Relaxed crystal structures

Ag2CdSiO4 (Pc), relaxed in r2SCAN:
{"group": "Pn", "cell": {"a": 6.96, "b": 5.873, "c": 5.525, "beta": 91.44}, "sites": [["Si", "2a", 0, 0.1952, 0], ["Cd", "2a", 0.2486, 0.7029, -0.0013], ["Ag", "2a", 0.4922, 0.203, -0.0289], ["Ag", "2a", 0.7748, 0.7065, 0.0092], ["O", "2a", 0.9927, 0.1848, 0.2947], ["O", "2a", 0.0215, 0.9397, 0.885], ["O", "2a", 0.1862, 0.3466, 0.9185], ["O", "2a", 0.8024, 0.3137, 0.891]]}

LiTlSiO4 (Pnma), relaxed in r2SCAN:
{"group": "Pnma", "cell": {"a": 10.663, "b": 6.309, "c": 4.892}, "sites": [["Li", "4a", 0, 0, 0], ["Tl", "4c", 0.2213, 0.25, 0.4578], ["Si", "4c", 0.4143, 0.25, 0.9116], ["O", "4c", 0.0552, 0.25, 0.7178], ["O", "4c", 0.4072, 0.25, 0.2409], ["O", "8d", 0.1564, 0.5472, 0.2611]]}

TlAgSi2O6 (C2/c), relaxed in r2SCAN:
{"group": "C2/c", "cell": {"a": 10.191, "b": 9.547, "c": 5.382, "beta": 107.01}, "sites": [["Tl", "4e", 0, 0.8844, 0.25], ["Ag", "4e", 0, 0.3012, 0.25], ["Si", "8f", 0.2915, 0.0814, 0.2477], ["O", "8f", 0.124, 0.0741, 0.1577], ["O", "8f", 0.3523, 0.2356, 0.3241], ["O", "8f", 0.3463, 0.0168, 0.0117]]}

Ag3AuSiO4 (P-1), relaxed in r2SCAN:
{"group": "P-1", "cell": {"a": 7.308, "b": 7.438, "c": 4.865, "alpha": 89.66, "beta": 88.44, "gamma": 89.48}, "sites": [["Si", "2i", 0.2484, 0.257, 0.2298], ["Au", "2i", 0.4206, 0.6367, 0.1813], ["Ag", "2i", 0.0774, 0.8687, 0.21], ["Ag", "2i", 0.6459, 0.0666, 0.3005], ["Ag", "2i", 0.8519, 0.4192, 0.2737], ["O", "2i", 0.3008, 0.4366, 0.4068], ["O", "2i", 0.1877, 0.0938, 0.4354], ["O", "2i", 0.4312, 0.1859, 0.0514], ["O", "2i", 0.083, 0.3101, 0.0269]]}

Ag5GaSi2O8 (P-4), relaxed in r2SCAN:
{"group": "P-4", "cell": {"a": 4.894, "c": 9.09}, "sites": [["Ga", "1a", 0, 0, 0], ["Ag", "1b", 0, 0, 0.5], ["Ag", "1c", 0.5, 0.5, 0], ["Ag", "1d", 0.5, 0.5, 0.5], ["Ag", "2g", 0, 0.5, 0.7007], ["Si", "2g", 0, 0.5, 0.2227], ["O", "4h", 0.1501, 0.2722, 0.115], ["O", "4h", 0.2109, 0.6726, 0.3228]]}

Ag7AuSi2O8 (P1), relaxed in r2SCAN:
{"group": "P1", "cell": {"a": 7.351, "b": 7.444, "c": 4.815, "alpha": 89.26, "beta": 89.1, "gamma": 89.68}, "sites": [["Si", "1a", 0.249, 0.255, 0.238], ["Si", "1a", 0.7533, 0.7518, 0.7617], ["Au", "1a", 0.4296, 0.6285, 0.1774], ["Ag", "1a", 0.5788, 0.3573, 0.7875], ["Ag", "1a", 0.0769, 0.8688, 0.2196], ["Ag", "1a", 0.9252, 0.1404, 0.7992], ["Ag", "1a", 0.6367, 0.0735, 0.2965], ["Ag", "1a", 0.3539, 0.9335, 0.7105], ["Ag", "1a", 0.8676, 0.4354, 0.2968], ["Ag", "1a", 0.1509, 0.5833, 0.7185], ["O", "1a", 0.3129, 0.4314, 0.4175], ["O", "1a", 0.6987, 0.5807, 0.5737], ["O", "1a", 0.1835, 0.0943, 0.4489], ["O", "1a", 0.8077, 0.9264, 0.5694], ["O", "1a", 0.4212, 0.1841, 0.0496], ["O", "1a", 0.5733, 0.8122, 0.9511], ["O", "1a", 0.0789, 0.3179, 0.0441], ["O", "1a", 0.9238, 0.6974, 0.9586]]}
